Relaxed structures from a DFT study of Cl on O's site next to F on O's site in ZrO2 (P21/c)

They can include metastable forms and reference structures, such as a clean host or a free molecule. Learned potentials proposed many of the starting structures, and made any amorphous part.

A periodic cell (ClFO94Zr48, charge +2), relaxed in HSE06:
144
Lattice="-4.2653 -10.3944 -5.2491 4.2653 -10.3944 5.2491 -11.1837 5.1972 5.2491" pbc="T T T"
Zr -3.34 -10.162 -3.709
O -4.937 -9.078 -2.763
O -4.476 -11.756 -2.505
O -4.513 -6.563 -2.529
O -7.76 -9.525 -1.865
O -2.618 -14.717 -1.824
O -2.625 -9.529 -1.814
O -2.788 -4.477 -1.759
Zr -6.042 -10.613 -1.548
Zr -6.115 -5.493 -1.541
Zr -3.804 -13.22 -1.082
Zr -8.977 -8.037 -1.105
Zr -3.825 -8.022 -1.1
O -2.075 -17.325 -0.821
O -7.235 -12.103 -0.824
O -2.084 -12.12 -0.8
O -7.267 -6.955 -0.796
O -2.083 -6.955 -0.815
O -12.427 -6.886 -0.796
O -0.161 -19.439 -0.113
O -5.384 -14.346 -0.118
O -0.216 -14.309 -0.106
O -10.545 -9.124 -0.117
O -5.389 -9.15 -0.13
O -0.253 -9.125 -0.105
O -5.502 -4.011 -0.087
O -10.542 -3.929 -0.113
O -0.236 -3.949 -0.094
O -4.914 -11.665 0.111
O -10.083 -6.463 0.116
O -4.926 -6.486 0.106
O -3.096 -3.445 0.74
O -3.069 -13.884 0.807
O -8.208 -8.698 0.794
O -3.071 -8.67 0.808
O -13.329 -3.452 0.818
O -8.241 -3.466 0.822
Zr -1.344 -17.961 1.096
Zr -6.484 -12.766 1.088
Zr -1.36 -12.777 1.079
Zr -11.644 -7.58 1.098
Zr -6.495 -7.587 1.1
Zr -1.362 -7.564 1.093
Zr -11.605 -2.372 1.12
Zr -6.533 -2.385 1.132
Zr -1.31 -2.449 1.17
Zr -4.281 -15.38 1.528
Zr 0.898 -15.381 1.54
Zr -9.399 -10.171 1.536
Zr -4.253 -10.182 1.513
Zr 0.806 -10.116 1.486
Zr -9.406 -4.99 1.533
Zr -4.252 -4.989 1.531
Zr 0.911 -4.996 1.523
Zr -4.245 0.193 1.509
O -2.511 -0.909 1.73
O -2.582 -16.515 1.82
O -7.687 -11.286 1.838
O -2.533 -11.265 1.81
O -12.834 -6.079 1.831
O -7.684 -6.081 1.818
O -2.529 -6.06 1.809
O -7.691 -0.876 1.835
O -5.844 -14.253 2.505
O -0.778 -14.295 2.504
O -10.971 -9.051 2.512
O -5.821 -9.057 2.511
O -0.657 -9.06 2.51
O -10.972 -3.862 2.523
O -5.822 -3.86 2.513
O -0.679 -3.871 2.518
O -5.824 1.322 2.499
O -5.378 -16.94 2.745
O -0.24 -11.765 2.731
O -10.501 -11.706 2.74
O -5.352 -11.73 2.736
O -10.511 -6.536 2.749
O -5.349 -6.528 2.727
O -0.211 -6.538 2.744
O -5.364 -1.332 2.733
O -10.52 -1.33 2.752
O -8.669 -14.7 3.419
O -3.538 -14.741 3.432
O 1.703 -9.579 3.391
O -3.502 -9.521 3.424
O -8.654 -4.324 3.442
O -3.488 -4.307 3.403
O -8.647 0.91 3.432
O -8.648 -9.514 3.451
Zr -6.939 -15.805 3.728
Zr -12.071 -10.594 3.723
Zr -6.905 -10.595 3.705
Zr -1.811 -10.627 3.722
Zr -12.084 -5.418 3.717
Zr -6.93 -5.412 3.714
Zr -1.779 -5.427 3.728
Zr -12.125 -0.229 3.733
Zr -6.927 -0.201 3.721
Cl 2.399 -12.443 3.818
Zr 0.158 -13.347 4.133
Zr -4.705 -13.219 4.149
Zr -4.672 -8.001 4.135
Zr -9.847 -2.81 4.148
Zr -4.688 -2.812 4.137
Zr -9.752 -13.119 4.159
Zr -9.832 -8.002 4.157
Zr 0.472 -8.019 4.159
Zr -9.852 2.398 4.153
O -2.967 -12.141 4.443
O -8.094 -6.946 4.438
O -2.965 -6.922 4.437
O -8.132 -1.707 4.436
O -8.079 -12.085 4.465
O -1.101 -9.163 5.127
O -6.275 -9.106 5.147
O -6.262 -3.93 5.125
O -5.773 -6.46 5.34
O -0.657 -11.716 5.35
O -10.946 -11.631 5.366
O -5.781 -11.635 5.367
O -0.643 -6.491 5.362
O -10.939 -6.43 5.375
O -10.968 -1.263 5.364
O -5.802 -1.249 5.356
O -11.03 3.994 5.364
O -3.944 -8.68 6.041
O 1.236 -8.715 6.01
O -3.926 -3.475 6.024
O -9.118 1.74 6.046
O -9.103 -8.597 6.131
O -9.126 -3.448 6.064
Zr -7.298 -7.651 6.295
Zr -2.22 -7.594 6.348
Zr -7.378 -2.342 6.307
Zr -5.09 -4.979 6.735
Zr -5.126 -10.176 6.792
F -8.44 -5.856 6.787
O -8.552 -11.239 7.058
O -3.409 -6.079 7.06
O -8.55 -0.859 7.058
O -6.674 -3.8 7.727
O -6.699 -9.056 7.764
O -6.268 -6.473 7.94
Zr -7.618 -5.117 8.943

A periodic cell (ClFO94Zr48, charge +1, net moment 1 μB), relaxed in HSE06:
144
Lattice="-4.2653 -10.3944 -5.2491 4.2653 -10.3944 5.2491 -11.1837 5.1972 5.2491" pbc="T T T"
Zr -3.373 -10.188 -3.718
O -4.938 -9.001 -2.711
O -4.58 -11.761 -2.513
O -4.458 -6.509 -2.509
O -7.827 -9.497 -1.891
O -2.606 -14.731 -1.813
O -2.648 -9.544 -1.816
O -2.645 -4.384 -1.785
Zr -6.038 -10.542 -1.453
Zr -6.051 -5.402 -1.517
Zr -3.805 -13.217 -1.106
Zr -8.987 -7.992 -1.062
Zr -3.798 -8 -1.09
O -7.242 -12.067 -0.886
O -2.079 -17.343 -0.782
O -2.102 -12.117 -0.803
O -2.069 -6.951 -0.827
O -12.367 -6.934 -0.814
O -7.248 -6.905 -0.796
O -0.234 -19.517 -0.102
O -5.386 -14.31 -0.143
O -0.23 -14.33 -0.099
O -5.396 -9.127 -0.105
O -0.24 -9.144 -0.118
O -0.185 -3.987 -0.143
O -10.538 -3.94 -0.125
O -5.358 -3.939 -0.103
O -10.538 -9.145 -0.046
O -4.926 -11.636 0.117
O -10.072 -6.466 0.127
O -4.915 -6.464 0.116
O -3.065 -13.867 0.794
O -8.194 -8.694 0.79
O -3.068 -8.673 0.8
O -13.364 -3.496 0.808
O -8.219 -3.496 0.792
O -3.045 -3.402 0.842
Zr -1.189 -2.607 0.991
Zr -1.243 -17.896 1.119
Zr -6.488 -12.77 1.084
Zr -1.343 -12.776 1.1
Zr -11.645 -7.592 1.114
Zr -6.499 -7.563 1.107
Zr -1.343 -7.588 1.08
Zr -11.636 -2.395 1.086
Zr -6.517 -2.395 1.088
Cl -2.351 -0.455 1.243
Zr -4.244 -15.37 1.521
Zr 0.918 -15.344 1.547
Zr -9.408 -10.183 1.543
Zr 0.897 -10.189 1.533
Zr -9.411 -4.982 1.533
Zr -4.255 -4.973 1.53
Zr 0.965 -5.033 1.519
Zr -4.248 -10.174 1.551
Zr -4.633 0.331 1.612
O -2.496 -16.45 1.815
O -7.679 -11.276 1.808
O -2.532 -11.278 1.828
O -12.857 -6.093 1.826
O -7.697 -6.088 1.834
O -2.519 -6.056 1.797
O -7.673 -0.868 1.817
O -5.818 -14.243 2.487
O -0.667 -14.235 2.522
O -10.985 -9.068 2.538
O -0.669 -9.054 2.496
O -5.823 -9.048 2.51
O -10.988 -3.882 2.503
O -5.827 -3.86 2.51
O -0.624 -3.925 2.482
O -5.329 -16.897 2.74
O -5.364 -11.724 2.735
O -0.199 -11.725 2.747
O -0.203 -6.552 2.723
O -10.524 -6.544 2.746
O -5.356 -6.517 2.733
O -10.513 -1.367 2.725
O -6.108 1.413 2.656
O -10.504 -11.743 2.761
O -5.401 -1.34 2.753
O -8.639 -14.707 3.417
O -3.493 -14.703 3.417
O -8.653 -9.513 3.433
O -3.499 -9.507 3.428
O -8.656 -4.319 3.429
O -3.498 -4.302 3.415
O 1.616 -9.544 3.516
O -8.722 0.813 3.457
Zr -6.924 -15.811 3.714
Zr -12.069 -10.613 3.74
Zr -6.935 -10.612 3.721
Zr -1.789 -10.625 3.723
Zr -12.091 -5.42 3.722
Zr -6.937 -5.418 3.724
Zr -1.8 -5.411 3.716
Zr -12.072 -0.251 3.682
Zr -6.97 -0.226 3.771
Zr -9.831 -13.231 4.147
Zr -4.704 -13.21 4.14
Zr 0.472 -13.197 4.143
Zr 0.425 -7.968 4.084
Zr -4.708 -2.81 4.145
Zr -9.805 2.387 4.111
Zr -9.844 -8.011 4.161
Zr -4.698 -8.011 4.156
Zr -9.852 -2.832 4.159
O 2.307 -12.312 4.268
O -8.127 -12.119 4.445
O -3.006 -12.114 4.439
O -8.127 -6.914 4.45
O -2.989 -6.888 4.44
O -8.152 -1.739 4.48
O -6.275 -9.129 5.125
O -1.149 -9.083 5.095
O -6.269 -3.935 5.136
O -0.639 -6.439 5.335
O -10.907 3.904 5.348
O -5.806 -11.66 5.359
O -10.937 -11.645 5.387
O -0.719 -11.637 5.358
O -10.96 -6.461 5.372
O -5.799 -6.455 5.358
O -10.951 -1.281 5.359
O -5.808 -1.276 5.383
O -3.954 -8.673 6.048
O -3.935 -3.464 6.024
O -9.098 -8.648 6.076
F 1.073 -8.426 6.149
O -9.113 -3.476 6.086
O -9.099 1.715 6.057
Zr -2.225 -7.552 6.345
Zr -7.367 -7.568 6.35
Zr -7.366 -2.413 6.357
Zr -5.135 -10.179 6.763
Zr -5.129 -4.978 6.767
O -8.562 -11.277 7.054
O -8.542 -6.028 7.054
O -3.406 -6.048 7.067
O -8.543 -0.904 7.097
O -6.719 -9.062 7.739
O -6.706 -3.88 7.767
O -6.221 -6.532 7.972
Zr -7.821 -5.438 8.974

A periodic cell (ClFO94Zr48), relaxed in HSE06:
144
Lattice="-4.2653 -10.3944 -5.2491 4.2653 -10.3944 5.2491 -11.1837 5.1972 5.2491" pbc="T T T"
Zr -3.381 -10.188 -3.719
O -4.947 -9.002 -2.717
O -4.59 -11.757 -2.516
O -4.461 -6.511 -2.509
O -7.843 -9.486 -1.879
O -2.612 -14.731 -1.809
O -2.653 -9.542 -1.816
O -2.647 -4.383 -1.786
Zr -6.058 -10.541 -1.457
Zr -6.056 -5.403 -1.519
Zr -3.812 -13.215 -1.105
Zr -9.007 -7.974 -1.065
Zr -3.804 -8.001 -1.091
O -7.249 -12.066 -0.879
O -2.078 -17.345 -0.79
O -2.105 -12.115 -0.807
O -2.073 -6.951 -0.828
O -12.384 -6.931 -0.797
O -7.247 -6.896 -0.794
O -0.239 -19.518 -0.105
O -5.39 -14.31 -0.142
O -0.235 -14.33 -0.095
O -5.399 -9.127 -0.107
O -0.239 -9.144 -0.119
O -0.194 -3.985 -0.142
O -10.543 -3.936 -0.126
O -5.359 -3.944 -0.103
O -10.534 -9.133 -0.011
O -4.929 -11.636 0.115
O -10.082 -6.46 0.132
O -4.912 -6.467 0.116
O -3.068 -13.859 0.792
O -8.184 -8.695 0.791
O -3.069 -8.675 0.798
O -13.372 -3.493 0.809
O -8.223 -3.496 0.796
O -3.043 -3.417 0.834
Zr -1.196 -2.596 0.994
Zr -1.252 -17.897 1.115
Zr -6.495 -12.767 1.084
Zr -1.347 -12.775 1.098
Zr -11.648 -7.596 1.118
Zr -6.501 -7.566 1.107
Zr -1.343 -7.59 1.079
Zr -11.637 -2.397 1.084
Zr -6.502 -2.399 1.084
Cl -2.413 -0.474 1.266
Zr -4.252 -15.368 1.522
Zr -9.41 -10.176 1.54
Zr 0.897 -10.188 1.531
Zr -9.414 -4.979 1.533
Zr -4.255 -4.978 1.532
Zr 0.958 -5.032 1.52
Zr 0.914 -15.344 1.55
Zr -4.251 -10.175 1.551
Zr -4.694 0.37 1.67
O -2.493 -16.44 1.811
O -7.678 -11.273 1.812
O -2.533 -11.277 1.825
O -12.864 -6.09 1.829
O -7.703 -6.094 1.835
O -2.519 -6.062 1.798
O -7.645 -0.852 1.797
O -5.819 -14.228 2.488
O -0.668 -14.23 2.524
O -5.823 -9.051 2.511
O -0.667 -9.056 2.492
O -10.992 -3.886 2.499
O -5.843 -3.894 2.505
O -0.627 -3.921 2.482
O -10.991 -9.067 2.552
O -5.363 -11.717 2.737
O -0.197 -11.724 2.74
O -0.204 -6.555 2.723
O -10.53 -6.546 2.747
O -5.356 -6.526 2.734
O -10.52 -1.376 2.722
O -5.355 -1.405 2.715
O -6.23 1.482 2.738
O -5.307 -16.846 2.758
O -10.506 -11.739 2.759
O -8.644 -14.701 3.421
O -3.487 -14.691 3.415
O -8.654 -9.51 3.436
O -3.498 -9.508 3.422
O -8.664 -4.334 3.434
O -3.5 -4.304 3.411
O 1.616 -9.547 3.513
O -8.756 0.782 3.468
Zr -6.931 -15.82 3.71
Zr -12.073 -10.613 3.739
Zr -6.934 -10.609 3.723
Zr -1.785 -10.629 3.728
Zr -12.092 -5.416 3.72
Zr -6.935 -5.422 3.723
Zr -1.804 -5.419 3.723
Zr -12.073 -0.25 3.681
Zr -6.917 -0.214 3.73
Zr -9.837 -13.229 4.144
Zr -4.707 -13.208 4.141
Zr 0.465 -13.19 4.147
Zr 0.42 -7.976 4.091
Zr -4.721 -2.815 4.14
Zr -9.802 2.37 4.111
Zr -9.848 -8.012 4.164
Zr -4.685 -8.013 4.164
Zr -9.835 -2.823 4.163
O 2.3 -12.305 4.272
O -8.131 -12.116 4.444
O -3.014 -12.114 4.436
O -2.987 -6.885 4.438
O -8.13 -6.919 4.451
O -8.145 -1.756 4.478
O -6.277 -9.128 5.127
O -1.162 -9.086 5.079
O -6.272 -3.939 5.135
O -0.727 -11.645 5.343
O -0.62 -6.435 5.333
O -5.809 -11.66 5.36
O -10.94 -11.643 5.385
O -10.963 -6.46 5.369
O -5.8 -6.457 5.359
O -10.956 -1.279 5.36
O -5.79 -1.27 5.385
O -10.919 3.909 5.351
O -3.95 -8.687 6.042
O -3.934 -3.467 6.028
O -9.103 -8.649 6.078
F 1.092 -8.427 6.137
O -9.115 -3.473 6.093
O -9.11 1.719 6.067
Zr -7.365 -7.57 6.35
Zr -7.365 -2.403 6.343
Zr -2.187 -7.584 6.363
Zr -5.129 -10.177 6.77
Zr -5.117 -4.983 6.772
O -8.568 -11.278 7.054
O -8.543 -6.03 7.052
O -3.401 -6.043 7.079
O -8.546 -0.898 7.095
O -6.736 -9.065 7.736
O -6.707 -3.879 7.765
O -6.223 -6.538 7.974
Zr -7.82 -5.436 8.972

A periodic cell (ClFO94Zr48, charge +2), relaxed in DD-r2SCAN (20.6% exact exchange):
144
Lattice="-4.2734 -10.3983 -5.2344 4.2734 -10.3983 5.2344 -11.1317 5.1992 5.2344" pbc="T T T"
Zr -3.344 -10.167 -3.697
O -4.938 -9.073 -2.747
O -4.462 -11.755 -2.504
O -4.499 -6.562 -2.526
O -2.632 -14.744 -1.795
O -2.64 -9.554 -1.785
O -7.758 -9.547 -1.838
O -2.796 -4.492 -1.735
Zr -6.026 -10.606 -1.541
Zr -6.098 -5.484 -1.533
Zr -3.795 -13.215 -1.078
Zr -8.954 -8.03 -1.1
Zr -3.815 -8.014 -1.096
O -2.051 -17.353 -0.84
O -7.196 -12.128 -0.841
O -2.059 -12.146 -0.819
O -7.226 -6.978 -0.814
O -2.058 -6.978 -0.833
O -12.373 -6.911 -0.813
O -0.165 -19.448 -0.104
O -5.373 -14.349 -0.11
O -0.219 -14.314 -0.097
O -10.519 -9.125 -0.108
O -5.377 -9.149 -0.121
O -0.256 -9.128 -0.095
O -5.487 -4.007 -0.078
O -10.516 -3.929 -0.104
O -0.24 -3.949 -0.087
O -4.889 -11.662 0.106
O -10.043 -6.46 0.111
O -4.901 -6.479 0.102
O -3.072 -13.858 0.828
O -8.196 -8.67 0.815
O -3.074 -8.641 0.83
O -13.303 -3.425 0.84
O -8.23 -3.437 0.843
O -3.09 -3.422 0.752
Zr -1.331 -17.968 1.094
Zr -6.457 -12.771 1.087
Zr -1.348 -12.781 1.078
Zr -11.603 -7.583 1.097
Zr -6.468 -7.59 1.1
Zr -1.348 -7.568 1.093
Zr -11.565 -2.374 1.118
Zr -6.507 -2.386 1.133
Zr -1.299 -2.449 1.168
Zr -4.261 -15.386 1.525
Zr 0.903 -15.387 1.538
Zr -9.363 -10.176 1.533
Zr -4.233 -10.185 1.51
Zr 0.813 -10.124 1.487
Zr -9.371 -4.993 1.53
Zr -4.231 -4.991 1.527
Zr 0.916 -4.998 1.52
Zr -4.225 0.193 1.507
O -2.479 -0.883 1.708
O -2.546 -16.49 1.796
O -7.637 -11.26 1.813
O -2.497 -11.237 1.784
O -12.769 -6.051 1.805
O -7.635 -6.055 1.795
O -2.492 -6.031 1.782
O -7.64 -0.845 1.809
O -5.821 -14.25 2.506
O -0.769 -14.292 2.505
O -5.798 -9.053 2.511
O -0.648 -9.059 2.511
O -10.934 -9.048 2.514
O -10.935 -3.857 2.524
O -5.799 -3.854 2.513
O -0.67 -3.864 2.52
O -5.801 1.33 2.5
O -5.342 -16.943 2.732
O -0.22 -11.765 2.719
O -10.451 -11.709 2.728
O -5.316 -11.732 2.724
O -10.461 -6.536 2.737
O -5.314 -6.527 2.716
O -0.189 -6.538 2.731
O -10.469 -1.329 2.74
O -5.329 -1.33 2.723
O -3.53 -14.766 3.446
O -8.647 -14.728 3.434
O 1.702 -9.602 3.4
O -3.496 -9.547 3.439
O -3.478 -4.327 3.414
O -8.623 0.889 3.447
O -8.624 -9.537 3.464
O -8.631 -4.345 3.454
Zr -6.9 -15.801 3.719
Zr -12.019 -10.589 3.714
Zr -6.867 -10.59 3.698
Zr -1.788 -10.62 3.715
Zr -12.031 -5.41 3.709
Zr -6.892 -5.404 3.707
Zr -1.755 -5.42 3.72
Zr -12.071 -0.22 3.724
Zr -6.889 -0.192 3.714
Cl 2.421 -12.46 3.774
Zr 0.176 -13.34 4.125
Zr -4.674 -13.214 4.138
Zr -9.709 -13.118 4.148
Zr -9.787 -7.997 4.147
Zr -4.642 -7.995 4.125
Zr 0.489 -8.013 4.147
Zr -9.801 -2.802 4.138
Zr -4.656 -2.802 4.127
Zr -9.806 2.407 4.142
O -2.917 -12.17 4.41
O -8.016 -12.116 4.431
O -8.037 -6.964 4.411
O -2.918 -6.945 4.403
O -8.07 -1.73 4.404
O -1.083 -9.163 5.12
O -6.241 -9.108 5.14
O -6.228 -3.929 5.119
O -0.627 -11.711 5.334
O -10.883 -11.63 5.346
O -5.734 -11.633 5.348
O -5.73 -6.456 5.323
O -0.61 -6.486 5.342
O -10.905 -1.258 5.344
O -5.755 -1.243 5.337
O -10.971 3.998 5.342
O -10.876 -6.427 5.355
O -3.924 -8.652 6.047
O 1.242 -8.691 6.014
O -3.907 -3.445 6.032
O -9.067 -8.575 6.133
O -9.088 -3.425 6.07
O -9.086 1.772 6.054
Zr -7.255 -7.651 6.285
Zr -2.185 -7.598 6.331
Zr -7.328 -2.344 6.293
F -8.366 -5.829 6.748
Zr -5.047 -4.981 6.717
Zr -5.084 -10.18 6.773
O -8.481 -11.213 7.019
O -3.349 -6.051 7.019
O -8.477 -0.829 7.017
O -6.65 -9.055 7.748
O -6.628 -3.795 7.713
O -6.209 -6.473 7.914
Zr -7.562 -5.119 8.924

A periodic cell (ClFO94Zr48, charge +1, net moment 1 μB), relaxed in DD-r2SCAN (20.6% exact exchange):
144
Lattice="-4.2734 -10.3983 -5.2344 4.2734 -10.3983 5.2344 -11.1317 5.1992 5.2344" pbc="T T T"
Zr -3.376 -10.192 -3.709
O -4.938 -8.998 -2.699
O -4.571 -11.76 -2.514
O -4.449 -6.511 -2.508
O -7.814 -9.512 -1.873
O -2.623 -14.757 -1.787
O -2.667 -9.571 -1.787
O -2.662 -4.407 -1.755
Zr -6.024 -10.538 -1.451
Zr -6.037 -5.395 -1.512
Zr -3.799 -13.212 -1.103
Zr -8.965 -7.987 -1.059
Zr -3.791 -7.994 -1.088
O -7.21 -12.086 -0.901
O -2.063 -17.366 -0.797
O -2.079 -12.144 -0.824
O -12.316 -6.956 -0.832
O -2.045 -6.977 -0.848
O -7.213 -6.925 -0.813
O -0.232 -19.519 -0.1
O -5.377 -14.314 -0.136
O -0.236 -14.334 -0.093
O -5.385 -9.13 -0.098
O -0.244 -9.146 -0.112
O -0.189 -3.987 -0.135
O -10.514 -3.939 -0.118
O -5.348 -3.938 -0.097
O -10.513 -9.147 -0.042
O -4.903 -11.636 0.109
O -10.035 -6.461 0.121
O -4.892 -6.46 0.11
O -3.069 -13.843 0.812
O -8.183 -8.673 0.807
O -3.072 -8.646 0.82
O -13.338 -3.466 0.83
O -8.209 -3.467 0.813
O -3.048 -3.37 0.86
Zr -1.186 -2.602 0.994
Zr -1.234 -17.904 1.114
Zr -6.464 -12.776 1.082
Zr -1.332 -12.782 1.097
Zr -11.606 -7.595 1.112
Zr -6.473 -7.567 1.104
Zr -1.333 -7.591 1.078
Zr -11.596 -2.394 1.085
Zr -6.49 -2.396 1.086
Cl -2.319 -0.427 1.201
Zr -4.226 -15.376 1.516
Zr 0.921 -15.351 1.544
Zr -9.376 -10.189 1.54
Zr -4.23 -10.179 1.545
Zr 0.902 -10.193 1.527
Zr -9.379 -4.984 1.529
Zr -4.235 -4.974 1.524
Zr 0.965 -5.033 1.514
Zr -4.605 0.326 1.604
O -2.467 -16.431 1.791
O -7.633 -11.254 1.785
O -2.499 -11.252 1.8
O -12.794 -6.065 1.799
O -7.651 -6.063 1.81
O -2.485 -6.029 1.769
O -7.622 -0.834 1.788
O -5.799 -14.243 2.487
O -0.661 -14.234 2.522
O -10.95 -9.064 2.537
O -0.663 -9.052 2.494
O -5.804 -9.046 2.509
O -10.952 -3.876 2.503
O -5.807 -3.86 2.508
O -0.619 -3.917 2.483
O -5.296 -16.904 2.726
O -10.457 -11.745 2.749
O -5.331 -11.727 2.721
O -0.179 -11.727 2.731
O -0.185 -6.551 2.709
O -10.475 -6.543 2.733
O -5.321 -6.518 2.72
O -10.464 -1.364 2.711
O -5.376 -1.347 2.746
O -6.076 1.428 2.653
O -8.617 -14.733 3.428
O -3.486 -14.728 3.428
O -8.632 -9.536 3.446
O -3.494 -9.531 3.439
O -8.635 -4.343 3.442
O -3.489 -4.322 3.424
O 1.613 -9.562 3.52
O -8.697 0.796 3.469
Zr -6.887 -15.806 3.705
Zr -12.02 -10.607 3.73
Zr -6.898 -10.606 3.712
Zr -1.767 -10.619 3.711
Zr -12.041 -5.412 3.713
Zr -6.9 -5.411 3.714
Zr -1.777 -5.403 3.706
Zr -12.022 -0.239 3.675
Zr -6.934 -0.217 3.761
Zr -9.785 -13.226 4.136
Zr -4.674 -13.206 4.128
Zr 0.487 -13.189 4.131
Zr -9.8 -8.004 4.15
Zr -4.67 -8.004 4.143
Zr 0.44 -7.965 4.073
Zr -9.808 -2.823 4.146
Zr -4.678 -2.803 4.132
Zr -9.761 2.397 4.1
O 2.335 -12.335 4.231
O -8.067 -12.141 4.414
O -2.961 -12.14 4.405
O -8.069 -6.938 4.418
O -2.946 -6.91 4.407
O -8.091 -1.761 4.444
O -6.243 -9.13 5.118
O -1.132 -9.082 5.083
O -6.237 -3.935 5.127
O -5.759 -11.657 5.338
O -0.689 -11.64 5.332
O -10.901 -6.457 5.35
O -5.755 -6.451 5.338
O -0.611 -6.437 5.317
O -10.891 -1.274 5.338
O -10.848 3.911 5.328
O -10.879 -11.644 5.366
O -5.764 -1.27 5.365
O -3.915 -3.441 6.027
O -9.067 -8.621 6.083
O -3.937 -8.644 6.054
F 1.08 -8.402 6.148
O -9.081 -3.445 6.089
O -9.067 1.746 6.062
Zr -7.321 -7.571 6.336
Zr -2.195 -7.553 6.33
Zr -7.319 -2.414 6.34
Zr -5.094 -10.183 6.745
Zr -5.09 -4.981 6.748
O -8.491 -11.249 7.015
O -8.472 -6.002 7.015
O -3.351 -6.024 7.027
O -8.471 -0.872 7.053
O -6.674 -9.059 7.726
O -6.662 -3.875 7.751
O -6.165 -6.531 7.945
Zr -7.763 -5.43 8.951

A periodic cell (ClFO94Zr48), relaxed in DD-r2SCAN (20.6% exact exchange):
144
Lattice="-4.2734 -10.3983 -5.2344 4.2734 -10.3983 5.2344 -11.1317 5.1992 5.2344" pbc="T T T"
Zr -3.383 -10.192 -3.711
O -4.946 -8.999 -2.706
O -4.579 -11.756 -2.519
O -4.449 -6.512 -2.51
O -7.83 -9.497 -1.865
O -2.627 -14.757 -1.785
O -2.669 -9.569 -1.789
O -2.661 -4.405 -1.759
Zr -6.044 -10.536 -1.457
Zr -6.039 -5.395 -1.515
Zr -3.805 -13.21 -1.104
Zr -8.982 -7.967 -1.062
Zr -3.795 -7.995 -1.091
O -7.216 -12.084 -0.894
O -2.048 -6.976 -0.851
O -2.058 -17.368 -0.807
O -2.08 -12.143 -0.829
O -12.332 -6.951 -0.813
O -7.211 -6.915 -0.81
O -0.237 -19.521 -0.103
O -5.379 -14.313 -0.137
O -0.239 -14.334 -0.089
O -5.388 -9.129 -0.103
O -0.242 -9.145 -0.115
O -0.197 -3.985 -0.135
O -10.516 -3.936 -0.12
O -5.347 -3.942 -0.099
O -10.506 -9.136 -0.006
O -4.904 -11.635 0.105
O -10.044 -6.455 0.126
O -4.887 -6.462 0.108
O -3.07 -13.837 0.808
O -8.171 -8.673 0.807
O -3.072 -8.647 0.815
O -13.344 -3.463 0.829
O -8.211 -3.467 0.816
O -3.043 -3.387 0.849
Zr -1.19 -2.591 0.995
Zr -1.241 -17.906 1.109
Zr -6.468 -12.772 1.081
Zr -1.335 -12.781 1.094
Zr -11.608 -7.598 1.115
Zr -6.473 -7.569 1.104
Zr -1.331 -7.593 1.075
Zr -11.596 -2.396 1.082
Zr -6.473 -2.4 1.081
Cl -2.387 -0.45 1.231
Zr -4.231 -15.374 1.517
Zr 0.919 -15.35 1.545
Zr -9.375 -10.182 1.537
Zr -4.231 -10.179 1.543
Zr 0.904 -10.191 1.523
Zr -9.379 -4.981 1.528
Zr -4.233 -4.979 1.524
Zr 0.961 -5.033 1.514
Zr -4.675 0.374 1.661
O -2.463 -16.425 1.786
O -7.63 -11.25 1.788
O -2.499 -11.252 1.794
O -12.8 -6.062 1.803
O -7.655 -6.069 1.81
O -2.483 -6.035 1.768
O -7.593 -0.82 1.769
O -5.797 -14.228 2.487
O -0.661 -14.23 2.522
O -0.658 -9.054 2.486
O -5.801 -9.048 2.509
O -10.954 -3.88 2.498
O -5.819 -3.891 2.502
O -0.62 -3.913 2.481
O -10.953 -9.063 2.55
O -5.272 -16.852 2.746
O -10.457 -11.741 2.746
O -5.328 -11.72 2.721
O -0.176 -11.726 2.723
O -0.183 -6.554 2.707
O -10.479 -6.546 2.733
O -5.319 -6.526 2.719
O -10.469 -1.372 2.707
O -5.328 -1.408 2.707
O -6.206 1.497 2.738
O -8.62 -14.727 3.432
O -3.476 -14.715 3.424
O -8.63 -9.534 3.448
O -3.49 -9.532 3.43
O -8.641 -4.356 3.446
O -3.487 -4.321 3.417
O 1.615 -9.565 3.514
O -8.728 0.767 3.477
Zr -6.892 -15.815 3.7
Zr -12.022 -10.607 3.728
Zr -6.895 -10.603 3.713
Zr -1.761 -10.624 3.714
Zr -12.04 -5.408 3.71
Zr -6.897 -5.415 3.713
Zr -1.778 -5.412 3.711
Zr -12.021 -0.239 3.671
Zr -6.878 -0.204 3.721
Zr -9.79 -13.223 4.131
Zr -4.676 -13.204 4.128
Zr 0.483 -13.183 4.134
Zr 0.439 -7.973 4.076
Zr -9.79 -2.814 4.148
Zr -4.688 -2.808 4.126
Zr -9.755 2.379 4.098
O 2.329 -12.327 4.235
Zr -9.802 -8.005 4.152
Zr -4.653 -8.006 4.15
O -8.069 -12.139 4.412
O -2.967 -12.139 4.4
O -8.069 -6.943 4.418
O -2.942 -6.905 4.402
O -8.084 -1.776 4.442
O -6.243 -9.129 5.119
O -1.143 -9.086 5.062
O -6.236 -3.938 5.124
O -5.76 -11.656 5.338
O -0.696 -11.645 5.319
O -10.902 -6.456 5.346
O -5.754 -6.453 5.338
O -0.588 -6.433 5.312
O -10.895 -1.273 5.337
O -10.859 3.917 5.33
O -10.88 -11.642 5.363
O -5.744 -1.265 5.365
O -3.928 -8.662 6.042
O -3.911 -3.443 6.03
O -9.069 -8.622 6.083
F 1.105 -8.411 6.128
O -9.08 -3.443 6.095
O -9.076 1.749 6.07
Zr -7.317 -7.574 6.334
Zr -2.151 -7.587 6.345
Zr -7.316 -2.404 6.325
Zr -5.083 -10.18 6.75
Zr -5.074 -4.987 6.751
O -8.495 -11.251 7.013
O -8.471 -6.005 7.011
O -3.343 -6.019 7.039
O -8.472 -0.867 7.051
O -6.687 -9.062 7.721
O -6.66 -3.874 7.747
O -6.165 -6.538 7.946
Zr -7.759 -5.429 8.947
